Relaxed crystal structures

Ti2VB4 (Imm2), relaxed in r2SCAN:
{"group": "Imm2", "cell": {"a": 3.008, "b": 3.178, "c": 13.488}, "sites": [["Ti", "2a", 0, 0, 0.186], ["V", "2a", 0, 0, 0.8129], ["Ti", "2b", 0, 0.5, 0.4964], ["B", "2a", 0, 0, 0.3618], ["B", "2a", 0, 0, 0.6306], ["B", "2b", 0, 0.5, 0.9312], ["B", "2b", 0, 0.5, 0.062]]}

Ti2MoB4 (Imm2), relaxed in r2SCAN:
{"group": "Imm2", "cell": {"a": 3.057, "b": 3.191, "c": 13.647}, "sites": [["Ti", "2a", 0, 0, 0.186], ["Mo", "2a", 0, 0, 0.8138], ["Ti", "2b", 0, 0.5, 0.4996], ["B", "2a", 0, 0, 0.3661], ["B", "2a", 0, 0, 0.6313], ["B", "2b", 0, 0.5, 0.936], ["B", "2b", 0, 0.5, 0.0642]]}

Ti2TcB4 (Imm2), relaxed in r2SCAN:
{"group": "Imm2", "cell": {"a": 3.048, "b": 3.155, "c": 13.554}, "sites": [["Ti", "2a", 0, 0, 0.186], ["Tc", "2a", 0, 0, 0.8114], ["Ti", "2b", 0, 0.5, 0.4984], ["B", "2a", 0, 0, 0.366], ["B", "2a", 0, 0, 0.631], ["B", "2b", 0, 0.5, 0.9348], ["B", "2b", 0, 0.5, 0.0636]]}

HfTi2Ga4 (I4/mmm), relaxed in r2SCAN:
{"group": "I4/mmm", "cell": {"a": 6.492, "c": 5.426}, "sites": [["Hf", "2a", 0, 0, 0], ["Ti", "4d", 0, 0.5, 0.25], ["Ga", "8h", 0.3046, 0.3046, 0]]}

Ti2MoB4 (Pmm2), relaxed in r2SCAN:
{"group": "Pmm2", "cell": {"a": 3.092, "b": 3.139, "c": 6.849}, "sites": [["Ti", "1c", 0.5, 0, 0], ["Ti", "1a", 0, 0, 0.3735], ["Mo", "1d", 0.5, 0.5, 0.6282], ["B", "1b", 0, 0.5, 0.1293], ["B", "1b", 0, 0.5, 0.8732], ["B", "1d", 0.5, 0.5, 0.2632], ["B", "1a", 0, 0, 0.7334]]}

Ti2TaB4 (Pmm2), relaxed in r2SCAN:
{"group": "Pmm2", "cell": {"a": 3.146, "b": 3.15, "c": 6.947}, "sites": [["Ti", "1c", 0.5, 0, 0], ["Ti", "1a", 0, 0, 0.3684], ["Ta", "1d", 0.5, 0.5, 0.6245], ["B", "1b", 0, 0.5, 0.1269], ["B", "1b", 0, 0.5, 0.8753], ["B", "1d", 0.5, 0.5, 0.2599], ["B", "1a", 0, 0, 0.7379]]}

HfTi2B4 (P-4m2), relaxed in r2SCAN:
{"group": "P-4m2", "cell": {"a": 3.212, "c": 6.99}, "sites": [["Hf", "1a", 0, 0, 0], ["Ti", "2g", 0, 0.5, 0.3754], ["B", "2f", 0.5, 0.5, 0.1345], ["B", "2g", 0, 0.5, 0.7285]]}

Ti2NbB4 (Pmm2), relaxed in PBEsol:
{"group": "Pmm2", "cell": {"a": 3.135, "b": 3.137, "c": 6.932}, "sites": [["Ti", "1c", 0.5, 0, 0], ["Ti", "1a", 0, 0, 0.3683], ["Nb", "1d", 0.5, 0.5, 0.6249], ["B", "1b", 0, 0.5, 0.1272], ["B", "1b", 0, 0.5, 0.8748], ["B", "1d", 0.5, 0.5, 0.2594], ["B", "1a", 0, 0, 0.739]]}

LuTi2Ga4 (I4/mmm), relaxed in r2SCAN:
{"group": "I4/mmm", "cell": {"a": 6.622, "c": 5.523}, "sites": [["Lu", "2a", 0, 0, 0], ["Ti", "4d", 0, 0.5, 0.25], ["Ga", "8h", 0.3043, 0.3043, 0]]}

TiTaB2 (P-1), no spin, relaxed in r2SCAN:
{"group": "P-1", "cell": {"a": 4.496, "b": 4.503, "c": 4.611, "alpha": 75.03, "beta": 75.04, "gamma": 86.6}, "sites": [["Ti", "2i", 0.0526, 0.8031, 0.2888], ["Ta", "2i", 0.5525, 0.302, 0.2921], ["B", "2i", 0.9057, 0.6555, 0.8842], ["B", "2i", 0.4025, 0.1531, 0.8827]]}
